Relaxed structures from a DFT study of a regular Hf-O bond near the interface of amorphous HfO2 on monolayer MoS2

They can include metastable forms and reference structures, such as a clean host or a free molecule. Learned potentials proposed many of the starting structures, and made any amorphous part.

A reaction's end (H10Hf46Mo16O96S32), relaxed in r2SCAN+rVV10:
200
Lattice="12.6898 0 0 0 10.9897 0 0 0 19.6023" pbc="T T T"
S 1.173 6.964 1.439
S 10.68 6.957 1.441
S 12.287 9.738 1.445
S 1.166 1.473 1.49
S 4.344 1.484 1.48
S 7.519 1.478 1.486
S 10.7 1.483 1.525
S 2.748 4.206 1.495
S 5.93 4.21 1.48
S 9.114 4.2 1.503
S 12.274 4.191 1.476
S 4.331 6.979 1.481
S 7.514 6.969 1.463
S 2.771 9.736 1.456
S 5.926 9.738 1.501
S 9.104 9.757 1.484
Mo 2.757 0.572 3.034
Mo 4.346 3.307 3.045
Mo 7.515 3.308 3.045
Mo 2.753 6.049 3.022
Mo 12.27 6.044 2.996
Mo 5.929 6.055 3.022
Mo 9.098 6.055 3.022
Mo 1.177 8.798 2.997
Mo 4.343 8.809 3.034
Mo 7.51 8.799 3.022
Mo 10.707 8.794 2.993
Mo 12.286 0.546 3.055
Mo 5.928 0.568 3.05
Mo 9.098 0.57 3.057
Mo 1.169 3.298 3.058
Mo 10.698 3.311 3.075
S 1.149 6.953 4.539
S 9.114 9.681 4.544
S 1.172 1.462 4.609
S 4.34 1.479 4.606
S 7.506 1.482 4.616
S 10.684 1.461 4.628
S 2.766 4.229 4.605
S 5.929 4.238 4.593
S 9.095 4.241 4.609
S 12.285 4.25 4.604
S 4.345 6.968 4.579
S 7.513 6.974 4.576
S 10.689 6.969 4.553
S 2.752 9.733 4.565
S 5.933 9.713 4.602
S 12.292 9.676 4.557
H 2.31 8.343 6.55
H 2.564 7.631 6.56
H 9.012 10.104 6.687
H 11.319 7.457 6.947
O 2.52 2.069 7.248
H 9.036 3.4 7.162
O 12.079 2.57 7.314
O 11.925 10.666 7.254
H 6.33 5.43 7.425
O 12.19 7.53 7.357
O 9.179 10.773 7.361
Hf 10.741 1.187 7.547
O 6.797 6.275 7.543
O 1.643 4.776 7.638
O 5.379 3.835 7.805
O 3.812 6.538 7.785
O 4.325 9.799 7.832
O 8.976 2.795 7.922
O 1.918 9.866 8.043
O 5.218 1.075 8.275
Hf 1.036 2.859 8.345
Hf 3.642 4.646 8.332
O 11.055 4.99 8.347
Hf 3.14 0.559 8.362
Hf 12.683 9.309 8.419
O 7.603 8.954 8.485
Hf 0.14 5.83 8.578
Hf 3.291 8.216 8.628
Hf 6.654 2.569 8.673
Hf 6.01 10.186 8.859
O 1.329 7.533 9.051
O 7.54 0.643 9.265
O 1.038 1.14 9.33
Hf 7.246 7.013 9.267
O 10.5 0.702 9.445
O 9.158 6.42 9.439
O 10.747 8.833 9.42
Hf 9.134 10.039 9.415
O 3.007 3.128 9.635
O 7.526 4.39 9.574
Hf 9.658 4.39 9.621
O 5.346 8.087 9.582
O 0.6 4.256 9.89
O 3.77 5.464 10.235
O 3.194 0.194 10.361
O 0.452 9.714 10.377
O 5.999 2.518 10.535
O 12.257 6.542 10.467
O 11.163 3.171 10.592
O 3.094 8.28 10.742
O 5.813 10.561 10.791
O 8.483 8.516 10.86
O 8.6 2.627 11.02
Hf 10.263 7.337 10.953
O 6.529 6.198 11.105
Hf 1.199 0.515 11.207
Hf 0.917 7.959 11.183
Hf 10.353 1.546 11.333
Hf 4.654 6.967 11.289
O 8.922 10.906 11.329
Hf 7.149 1.036 11.439
O 10.312 5.326 11.385
Hf 3.03 3.935 11.504
Hf 6.901 4.135 11.574
Hf 12.257 4.651 11.651
Hf 4.07 10.183 11.884
O 1.567 5.341 11.997
O 1.833 2.265 12.136
O 11.685 8.255 12.148
O 12.084 0.74 12.222
O 4.963 4.168 12.346
O 5.259 8.584 12.503
O 2.095 10.196 12.492
Hf 8.309 9.27 12.774
O 8.258 4.651 13.046
O 9.333 7.367 12.999
O 1.567 7.841 13.034
O 4.569 0.613 13.081
O 6.925 2.394 13.059
O 3.811 6.506 13.123
O 7.167 10.84 13.186
O 9.854 1.666 13.316
O 12.349 3.548 13.387
O 10 9.807 13.543
O 12.246 6.123 13.649
O 2.853 3.98 13.727
Hf 1.853 6.036 13.994
Hf 11.114 7.911 14.075
Hf 11.229 0.328 14.152
Hf 1.373 2.564 14.164
O 6.083 5.925 14.206
Hf 8.593 2.99 14.302
Hf 5.067 7.705 14.339
Hf 8.112 6.262 14.403
O 7.237 8.291 14.397
Hf 1.654 9.417 14.392
Hf 5.957 0.864 14.465
Hf 4.713 4.427 14.474
O 12.306 9.558 14.57
O 1.76 0.505 14.682
O 3.612 9.075 14.843
O 10.053 6.139 15.142
O 4.852 2.468 15.171
Hf 11.626 4.752 15.174
O 0.997 4.537 15.335
O 12.498 1.727 15.367
O 1.425 7.502 15.382
O 10.243 3.244 15.481
O 7.862 4.503 15.525
O 3.514 5.827 15.473
O 7.582 1.762 15.56
O 5.765 10.286 15.685
O 10.237 0.508 15.829
O 9.974 8.686 15.89
O 2.316 2.558 16.13
O 12.047 6.534 16.401
O 5.305 7.779 16.363
O 7.909 6.908 16.483
O 5.344 4.482 16.622
Hf 7.143 8.871 16.582
Hf 1.328 0.685 16.73
O 1.694 9.644 16.653
Hf 3.956 9.486 16.851
Hf 11.277 2.067 17.051
Hf 4.284 2.419 17.125
Hf 10.231 7.083 17.113
O 11.889 4.069 17.169
O 8.133 10.501 17.187
O 3.392 0.496 17.319
Hf 1.28 3.958 17.303
Hf 7.251 5.051 17.338
Hf 0.883 7.704 17.251
O 12.124 0.096 17.431
Hf 10.313 10.157 17.369
Hf 7.796 1.528 17.528
Hf 3.861 5.967 17.453
O 3.126 7.891 17.807
O 5.851 1.532 17.948
O 1.685 5.898 17.853
O 11.669 8.434 17.94
O 0.592 2.19 18.025
O 3.307 3.974 18.061
O 5.719 9.391 18.145
O 9.796 1.258 18.207
O 7.864 3.415 18.161
O 9.23 5.626 18.224
O 9.021 8.475 18.265
O 5.725 6.106 18.515
H 5.917 10.255 18.537
H 9.609 4.831 18.617
H 5.887 6.951 18.955
H 8.89 8.286 19.198

A reaction's end (H10Hf46Mo16O96S32), relaxed in r2SCAN+rVV10:
200
Lattice="12.6898 0 0 0 10.9897 0 0 0 19.6023" pbc="T T T"
S 10.87 7.01 1.448
S 1.353 1.545 1.508
S 7.672 1.543 1.477
S 10.883 1.546 1.502
S 4.51 1.555 1.508
S 2.931 4.288 1.536
S 6.092 4.281 1.504
S 9.287 4.261 1.499
S 12.466 4.265 1.493
S 1.363 7.027 1.479
S 4.499 7.048 1.526
S 7.674 7.024 1.472
S 2.953 9.796 1.485
S 6.095 9.802 1.512
S 9.287 9.803 1.461
S 12.485 9.793 1.454
Mo 9.269 0.627 3.022
Mo 7.689 3.371 3.045
Mo 9.273 6.115 3.019
Mo 12.457 6.113 3.024
Mo 1.365 8.86 3.029
Mo 7.693 8.862 3.02
Mo 10.89 8.856 2.987
Mo 2.933 0.631 3.059
Mo 6.1 0.633 3.062
Mo 12.461 0.61 3.054
Mo 1.347 3.367 3.082
Mo 4.52 3.375 3.079
Mo 10.872 3.372 3.064
Mo 2.93 6.123 3.077
Mo 6.102 6.122 3.052
Mo 4.521 8.877 3.067
S 9.303 9.751 4.527
S 1.337 1.523 4.627
S 4.516 1.539 4.633
S 7.693 1.543 4.604
S 10.833 1.515 4.594
S 2.938 4.294 4.645
S 6.117 4.298 4.616
S 9.274 4.299 4.604
S 12.447 4.307 4.616
S 1.334 7.037 4.606
S 4.526 7.043 4.629
S 7.702 7.044 4.585
S 10.855 7.035 4.551
S 12.468 9.744 4.564
S 2.932 9.789 4.603
S 6.126 9.781 4.617
H 8.887 10.08 6.677
H 2.47 8.361 6.781
H 11.173 7.411 6.986
H 8.893 3.421 7.126
H 2.071 9.778 7.143
O 11.902 2.489 7.207
O 11.581 10.577 7.164
O 8.907 10.791 7.328
O 2.531 2.493 7.408
H 6.217 5.467 7.361
O 12.049 7.529 7.372
Hf 10.504 1.17 7.478
O 6.794 6.239 7.489
O 1.477 4.848 7.638
O 3.807 6.29 7.706
O 1.618 10.445 7.725
O 5.354 3.781 7.786
O 8.853 2.792 7.868
O 4.065 9.85 8.093
O 5.176 1.086 8.248
Hf 0.74 2.98 8.293
Hf 3.525 4.389 8.275
Hf 12.513 9.353 8.338
O 11.113 4.929 8.384
Hf 3.104 0.862 8.521
Hf 3.298 7.972 8.485
O 7.5 8.915 8.516
Hf 0.115 5.938 8.613
Hf 6.644 2.573 8.662
Hf 5.886 10.153 8.851
O 1.273 7.718 8.97
Hf 7.201 6.925 9.246
O 7.448 0.61 9.287
O 10.372 0.723 9.392
O 0.991 1.344 9.363
O 9.17 6.427 9.398
O 10.685 8.863 9.384
Hf 9.018 10.024 9.404
O 5.296 7.949 9.511
O 7.51 4.424 9.563
Hf 9.647 4.403 9.639
O 3.223 2.906 9.764
O 0.62 4.274 9.912
O 3.623 5.392 10.2
O 0.354 9.841 10.235
O 3.064 0.205 10.42
O 5.982 2.517 10.521
O 12.314 6.606 10.521
O 11.147 3.161 10.59
O 3.046 8.241 10.717
O 5.684 10.542 10.772
Hf 10.251 7.357 10.946
O 8.457 8.492 10.856
O 8.557 2.628 10.988
O 6.468 6.156 11.101
Hf 1.103 0.567 11.191
Hf 4.562 6.883 11.24
Hf 0.909 8.145 11.164
Hf 10.289 1.54 11.309
O 8.858 10.889 11.319
Hf 7.078 1.002 11.416
O 10.309 5.349 11.357
Hf 3.031 3.859 11.533
Hf 6.869 4.117 11.571
Hf 12.253 4.653 11.685
Hf 3.957 10.102 11.868
O 1.53 5.21 12.073
O 11.63 8.329 12.136
O 11.995 0.722 12.21
O 1.764 2.243 12.165
O 4.941 4.147 12.352
O 5.193 8.524 12.449
O 1.903 10.074 12.399
Hf 8.251 9.238 12.768
O 6.866 2.349 13.043
O 8.23 4.613 13.039
O 9.298 7.341 12.985
O 1.489 7.77 13.014
O 4.437 0.506 13.113
O 3.755 6.46 13.109
O 7.065 10.789 13.141
O 9.78 1.642 13.293
O 12.272 3.509 13.396
O 12.161 6.089 13.623
O 9.916 9.793 13.56
O 2.851 3.899 13.757
Hf 1.821 5.988 13.989
Hf 11.156 0.31 14.146
Hf 11.061 7.89 14.064
Hf 1.317 2.534 14.175
O 6.037 5.896 14.195
Hf 8.529 2.946 14.308
Hf 5.018 7.671 14.295
Hf 5.876 0.811 14.441
Hf 8.065 6.23 14.394
O 7.187 8.258 14.377
Hf 1.575 9.361 14.374
Hf 4.685 4.386 14.495
O 1.696 0.453 14.649
O 12.236 9.539 14.567
O 3.544 9.031 14.795
O 9.994 6.1 15.142
O 4.808 2.418 15.179
Hf 11.565 4.712 15.164
O 0.944 4.493 15.323
O 12.44 1.683 15.367
O 1.348 7.463 15.367
O 7.515 1.707 15.547
O 10.179 3.204 15.479
O 7.788 4.468 15.51
O 3.463 5.784 15.47
O 5.702 10.246 15.672
O 10.171 0.481 15.828
O 9.935 8.644 15.88
O 2.255 2.503 16.13
O 5.242 7.748 16.327
O 11.995 6.479 16.404
O 7.851 6.874 16.471
O 5.289 4.441 16.626
Hf 7.073 8.829 16.575
O 1.639 9.596 16.631
Hf 1.266 0.635 16.712
Hf 3.893 9.434 16.82
Hf 11.218 2.022 17.055
Hf 4.226 2.361 17.127
Hf 10.182 7.046 17.108
O 11.834 4.021 17.16
Hf 0.826 7.656 17.244
O 8.072 10.454 17.17
O 3.336 0.444 17.301
Hf 1.22 3.907 17.3
Hf 7.2 5.016 17.334
O 12.067 0.048 17.418
Hf 3.801 5.916 17.449
Hf 10.254 10.117 17.366
Hf 7.741 1.481 17.518
O 1.628 5.849 17.848
O 3.067 7.842 17.787
O 11.621 8.393 17.933
O 5.801 1.492 17.953
O 0.533 2.136 18.02
O 7.828 3.374 18.134
O 3.246 3.92 18.054
O 5.646 9.337 18.135
O 9.739 1.201 18.21
O 9.171 5.597 18.219
O 8.972 8.44 18.26
O 5.67 6.073 18.503
H 5.841 10.193 18.547
H 9.547 4.807 18.625
H 5.821 6.908 18.965
H 8.836 8.236 19.191

A reaction's end (H10Hf46Mo16O96S32), relaxed in HSE06+D3(BJ):
200
Lattice="12.6898 0 0 0 10.9897 0 0 0 19.6023" pbc="T T T"
S 1.127 1.471 1.505
S 4.313 1.48 1.495
S 7.488 1.475 1.513
S 10.662 1.481 1.549
S 2.713 4.204 1.508
S 5.9 4.208 1.502
S 9.08 4.203 1.529
S 12.235 4.192 1.499
S 1.136 6.96 1.462
S 4.3 6.975 1.499
S 7.483 6.969 1.493
S 10.645 6.957 1.476
S 2.734 9.731 1.474
S 5.894 9.732 1.518
S 9.065 9.749 1.519
S 12.246 9.735 1.472
Mo 2.722 0.569 3.026
Mo 5.893 0.564 3.048
Mo 4.31 3.304 3.038
Mo 7.48 3.305 3.049
Mo 2.719 6.046 3.018
Mo 12.238 6.043 3.002
Mo 5.895 6.051 3.024
Mo 9.064 6.053 3.033
Mo 1.142 8.796 2.997
Mo 4.307 8.806 3.03
Mo 7.472 8.796 3.031
Mo 10.671 8.793 3.006
Mo 12.252 0.545 3.055
Mo 9.063 0.566 3.065
Mo 1.134 3.297 3.051
Mo 10.663 3.31 3.077
S 1.121 6.953 4.523
S 10.659 6.967 4.545
S 2.716 9.732 4.54
S 9.075 9.68 4.537
S 12.261 9.677 4.541
S 1.143 1.462 4.583
S 4.302 1.476 4.578
S 7.467 1.479 4.597
S 10.656 1.461 4.608
S 2.73 4.226 4.575
S 5.889 4.232 4.572
S 9.06 4.236 4.593
S 12.255 4.246 4.583
S 4.308 6.964 4.555
S 7.474 6.97 4.565
S 5.891 9.711 4.582
H 2.588 7.637 6.53
H 2.329 8.346 6.511
H 9.031 10.117 6.679
H 11.336 7.451 6.927
H 9.035 3.401 7.15
O 2.518 2.059 7.247
O 12.084 2.569 7.323
O 12.196 7.533 7.347
O 11.923 10.668 7.253
O 9.185 10.776 7.359
Hf 10.748 1.191 7.545
H 6.345 5.437 7.452
O 1.65 4.778 7.647
O 6.815 6.277 7.559
O 5.383 3.851 7.824
O 3.796 6.548 7.795
O 4.325 9.808 7.841
O 8.981 2.801 7.906
O 1.918 9.862 8.028
O 5.219 1.082 8.278
Hf 1.047 2.864 8.342
Hf 3.647 4.66 8.349
O 11.052 5.015 8.345
Hf 3.133 0.556 8.359
Hf 12.682 9.311 8.412
O 7.601 8.974 8.495
Hf 0.141 5.836 8.579
Hf 3.284 8.23 8.624
Hf 6.652 2.577 8.681
Hf 6.008 10.204 8.864
O 1.32 7.548 9.049
O 7.54 0.649 9.27
O 1.064 1.147 9.332
Hf 7.25 7.041 9.271
O 10.498 0.709 9.442
O 10.749 8.835 9.415
Hf 9.14 10.048 9.414
O 9.15 6.422 9.454
O 2.995 3.152 9.639
O 7.547 4.363 9.586
Hf 9.67 4.402 9.619
O 5.349 8.095 9.582
O 0.575 4.259 9.877
O 3.783 5.458 10.252
O 3.2 0.187 10.359
O 0.456 9.726 10.368
O 6.009 2.52 10.545
O 12.274 6.548 10.471
O 11.151 3.18 10.603
O 3.096 8.276 10.73
O 5.82 10.563 10.794
Hf 10.274 7.342 10.948
O 8.5 8.523 10.864
O 8.601 2.617 11.046
O 6.525 6.195 11.086
Hf 1.212 0.519 11.207
Hf 0.921 7.976 11.181
Hf 10.356 1.549 11.335
Hf 4.658 6.975 11.282
O 8.93 10.908 11.328
Hf 7.157 1.039 11.444
O 10.327 5.338 11.379
Hf 3.051 3.931 11.52
Hf 6.913 4.133 11.581
Hf 12.265 4.655 11.65
Hf 4.082 10.193 11.886
O 1.577 5.318 12.001
O 1.855 2.261 12.142
O 11.695 8.256 12.14
O 12.093 0.75 12.214
O 4.982 4.16 12.36
O 5.246 8.581 12.504
O 2.105 10.193 12.484
Hf 8.329 9.277 12.777
O 9.344 7.378 13.002
O 1.584 7.836 13.025
O 4.593 0.62 13.075
O 6.94 2.392 13.069
O 8.264 4.656 13.057
O 3.829 6.494 13.121
O 7.179 10.839 13.183
O 9.872 1.671 13.317
O 12.369 3.557 13.385
O 10.016 9.811 13.544
O 2.869 3.98 13.73
O 12.261 6.129 13.658
Hf 1.861 6.035 13.988
Hf 11.248 0.333 14.145
Hf 11.125 7.922 14.066
Hf 1.385 2.568 14.163
O 6.099 5.932 14.212
Hf 8.613 2.997 14.304
Hf 5.072 7.7 14.334
Hf 8.129 6.27 14.415
O 7.246 8.294 14.394
Hf 1.666 9.414 14.386
Hf 5.975 0.876 14.459
Hf 4.726 4.438 14.476
O 12.324 9.566 14.543
O 1.766 0.5 14.679
O 3.623 9.073 14.839
O 10.077 6.161 15.146
O 4.871 2.474 15.176
Hf 11.645 4.76 15.18
O 1.014 4.531 15.332
O 12.514 1.727 15.359
O 1.417 7.504 15.371
O 10.264 3.254 15.471
O 7.889 4.519 15.53
O 3.527 5.836 15.47
O 7.601 1.767 15.558
O 5.775 10.294 15.678
O 10.261 0.511 15.824
O 10.037 8.685 15.892
O 2.329 2.551 16.124
O 12.07 6.496 16.443
O 5.308 7.792 16.359
O 7.92 6.932 16.494
O 5.359 4.496 16.617
Hf 7.127 8.888 16.573
O 1.715 9.64 16.644
Hf 1.347 0.683 16.722
Hf 3.958 9.479 16.846
Hf 11.299 2.059 17.043
Hf 4.299 2.409 17.123
Hf 10.266 7.093 17.125
O 11.912 4.046 17.164
Hf 0.907 7.691 17.249
O 8.151 10.49 17.181
O 3.403 0.495 17.316
Hf 1.296 3.948 17.299
Hf 7.272 5.058 17.341
O 12.144 0.099 17.427
Hf 10.34 10.159 17.36
Hf 7.816 1.525 17.524
Hf 3.873 5.957 17.451
O 3.131 7.884 17.802
O 5.871 1.532 17.942
O 1.715 5.885 17.854
O 11.72 8.43 17.937
O 0.618 2.18 18.017
O 7.876 3.414 18.148
O 3.323 3.963 18.05
O 5.717 9.417 18.139
O 9.812 1.254 18.195
O 9.246 5.63 18.223
O 9.106 8.495 18.291
O 5.732 6.087 18.524
H 5.902 10.288 18.51
H 9.619 4.837 18.613
H 5.899 6.894 19.016
H 9.014 8.349 19.232

A reaction's end (H10Hf46Mo16O96S32), relaxed in HSE06+D3(BJ):
200
Lattice="12.6898 0 0 0 10.9897 0 0 0 19.6023" pbc="T T T"
S 1.273 1.549 1.527
S 7.606 1.549 1.51
S 4.44 1.559 1.522
S 10.805 1.553 1.538
S 2.855 4.29 1.547
S 6.024 4.284 1.526
S 9.214 4.272 1.531
S 12.385 4.273 1.52
S 1.286 7.032 1.5
S 7.607 7.032 1.501
S 10.795 7.019 1.486
S 4.43 7.051 1.538
S 2.875 9.8 1.501
S 6.023 9.805 1.531
S 9.208 9.808 1.503
S 12.402 9.801 1.483
Mo 9.195 0.633 3.041
Mo 9.199 6.122 3.035
Mo 12.385 6.12 3.033
Mo 1.289 8.867 3.028
Mo 7.614 8.867 3.03
Mo 10.814 8.863 3.005
Mo 2.858 0.637 3.051
Mo 6.026 0.637 3.062
Mo 12.388 0.617 3.062
Mo 1.273 3.372 3.078
Mo 4.446 3.379 3.072
Mo 7.615 3.376 3.054
Mo 10.798 3.38 3.077
Mo 2.857 6.127 3.067
Mo 6.029 6.126 3.052
Mo 4.445 8.881 3.061
S 10.787 7.042 4.548
S 9.222 9.756 4.524
S 1.272 1.53 4.604
S 4.439 1.544 4.605
S 7.613 1.547 4.592
S 10.767 1.523 4.587
S 2.865 4.3 4.613
S 6.036 4.303 4.595
S 9.198 4.305 4.596
S 12.381 4.313 4.6
S 1.269 7.044 4.584
S 4.448 7.047 4.601
S 7.621 7.048 4.574
S 2.857 9.796 4.576
S 6.042 9.785 4.597
S 12.398 9.751 4.55
H 8.921 10.093 6.675
H 2.499 8.362 6.759
H 11.208 7.419 6.952
H 8.892 3.419 7.112
H 2.087 9.814 7.128
O 11.914 2.498 7.216
O 11.602 10.594 7.168
O 8.932 10.791 7.334
O 2.55 2.501 7.415
H 6.244 5.469 7.383
O 12.069 7.542 7.361
Hf 10.52 1.179 7.481
O 6.823 6.236 7.501
O 1.489 4.85 7.65
O 3.808 6.294 7.732
O 1.634 10.452 7.725
O 8.855 2.791 7.847
O 5.371 3.794 7.806
O 4.079 9.866 8.095
O 5.191 1.095 8.253
Hf 0.759 2.985 8.292
Hf 3.541 4.393 8.294
Hf 12.525 9.362 8.337
O 11.109 4.965 8.38
Hf 3.118 0.875 8.53
Hf 3.304 7.99 8.471
O 7.509 8.932 8.531
Hf 0.123 5.948 8.612
Hf 6.658 2.582 8.67
Hf 5.894 10.17 8.856
O 1.278 7.735 8.962
Hf 7.211 6.948 9.248
O 7.458 0.612 9.295
O 10.378 0.734 9.395
O 1.015 1.354 9.367
O 9.168 6.438 9.418
O 10.7 8.869 9.383
Hf 9.034 10.035 9.408
O 5.305 7.958 9.505
O 7.543 4.402 9.577
Hf 9.669 4.425 9.643
O 3.227 2.912 9.773
O 0.598 4.281 9.899
O 3.646 5.375 10.223
O 0.37 9.852 10.233
O 3.077 0.209 10.425
O 6.004 2.521 10.531
O 12.342 6.617 10.52
O 11.138 3.177 10.606
O 3.057 8.239 10.701
O 5.696 10.546 10.775
Hf 10.273 7.37 10.943
O 8.486 8.506 10.866
O 8.562 2.617 11.019
O 6.468 6.151 11.08
Hf 1.121 0.571 11.192
Hf 4.57 6.892 11.229
Hf 0.929 8.159 11.163
Hf 10.298 1.547 11.316
O 8.874 10.894 11.323
Hf 7.094 1.006 11.424
O 10.335 5.369 11.354
Hf 3.066 3.85 11.554
Hf 6.89 4.115 11.58
Hf 12.27 4.661 11.688
Hf 3.977 10.114 11.872
O 1.55 5.186 12.077
O 11.652 8.329 12.134
O 12.011 0.734 12.206
O 1.794 2.236 12.176
O 4.971 4.129 12.374
O 5.184 8.519 12.449
O 1.92 10.07 12.392
Hf 8.28 9.246 12.775
O 9.318 7.353 12.992
O 1.521 7.765 13.004
O 4.47 0.514 13.108
O 6.891 2.344 13.057
O 8.244 4.618 13.052
O 3.782 6.442 13.104
O 7.083 10.786 13.14
O 9.806 1.646 13.299
O 12.298 3.517 13.397
O 12.186 6.091 13.63
O 9.943 9.795 13.565
O 2.875 3.898 13.765
Hf 1.839 5.986 13.983
Hf 11.184 0.315 14.141
Hf 11.082 7.901 14.057
Hf 1.336 2.538 14.176
O 6.063 5.901 14.202
Hf 8.557 2.952 14.313
Hf 5.029 7.662 14.289
Hf 5.902 0.824 14.437
Hf 8.09 6.237 14.409
O 7.202 8.259 14.374
Hf 1.595 9.357 14.369
Hf 4.706 4.394 14.499
O 12.263 9.546 14.544
O 1.711 0.448 14.648
O 3.565 9.029 14.791
O 10.028 6.12 15.148
O 4.835 2.423 15.188
Hf 11.593 4.718 15.169
O 0.969 4.487 15.322
O 12.465 1.681 15.362
O 1.348 7.464 15.355
O 7.542 1.711 15.55
O 10.208 3.213 15.473
O 7.825 4.483 15.52
O 3.485 5.794 15.466
O 5.72 10.256 15.668
O 10.204 0.481 15.825
O 10.005 8.643 15.886
O 2.275 2.495 16.127
O 5.252 7.76 16.321
O 12.026 6.444 16.442
O 7.871 6.898 16.484
O 5.313 4.458 16.622
Hf 7.065 8.845 16.564
O 1.668 9.592 16.622
Hf 1.292 0.632 16.705
Hf 3.904 9.427 16.815
Hf 11.248 2.014 17.048
Hf 4.248 2.348 17.129
Hf 10.227 7.053 17.121
O 11.865 3.999 17.156
Hf 0.86 7.642 17.242
O 8.098 10.44 17.172
O 3.354 0.441 17.302
Hf 1.245 3.898 17.297
Hf 7.228 5.022 17.34
O 12.094 0.051 17.418
Hf 3.822 5.907 17.448
Hf 10.29 10.117 17.36
Hf 7.766 1.476 17.518
O 1.667 5.835 17.85
O 3.082 7.835 17.781
O 11.685 8.385 17.933
O 5.826 1.489 17.952
O 0.566 2.128 18.013
O 3.272 3.909 18.044
O 7.84 3.371 18.126
O 5.653 9.355 18.128
O 9.762 1.198 18.2
O 9.196 5.598 18.219
O 9.073 8.456 18.295
O 5.684 6.058 18.513
H 5.838 10.214 18.525
H 9.566 4.812 18.626
H 5.837 6.859 19.021
H 8.98 8.291 19.233
